Relaxed crystal structures

GaPaO4 (P2/c), relaxed in r2SCAN:
{"group": "P2/c", "cell": {"a": 4.968, "b": 5.422, "c": 5.262, "beta": 82.78}, "sites": [["Ga", "2f", 0.5, 0.6737, 0.25], ["Pa", "2e", 0, 0.2276, 0.25], ["O", "4g", 0.2389, 0.9136, 0.4032], ["O", "4g", 0.2637, 0.4307, 0.4932]]}

BiGaO4 (P2/c), no spin, relaxed in r2SCAN:
{"group": "P2/c", "cell": {"a": 4.701, "b": 5.674, "c": 5.158, "beta": 88.46}, "sites": [["Ga", "2f", 0.5, 0.6566, 0.25], ["Bi", "2e", 0, 0.1857, 0.25], ["O", "4g", 0.2407, 0.8891, 0.4099], ["O", "4g", 0.2782, 0.4043, 0.4368]]}

GaTaO4 (I41md), relaxed in r2SCAN:
{"group": "I4_1md", "cell": {"a": 6.56, "c": 6.051}, "sites": [["Ga", "4a", 0, 0, 0], ["Ta", "4a", 0, 0, 0.5101], ["O", "8b", 0, 0.2994, -0.007], ["O", "8b", 0, 0.3044, 0.4987]]}

AcGaO3 (R-3c), relaxed in r2SCAN:
{"group": "R-3c", "cell": {"a": 5.593, "c": 13.636}, "sites": [["Ac", "6a", 0, 0, 0.25], ["Ga", "6b", 0, 0, 0], ["O", "18e", 0.5306, 0, 0.25]]}
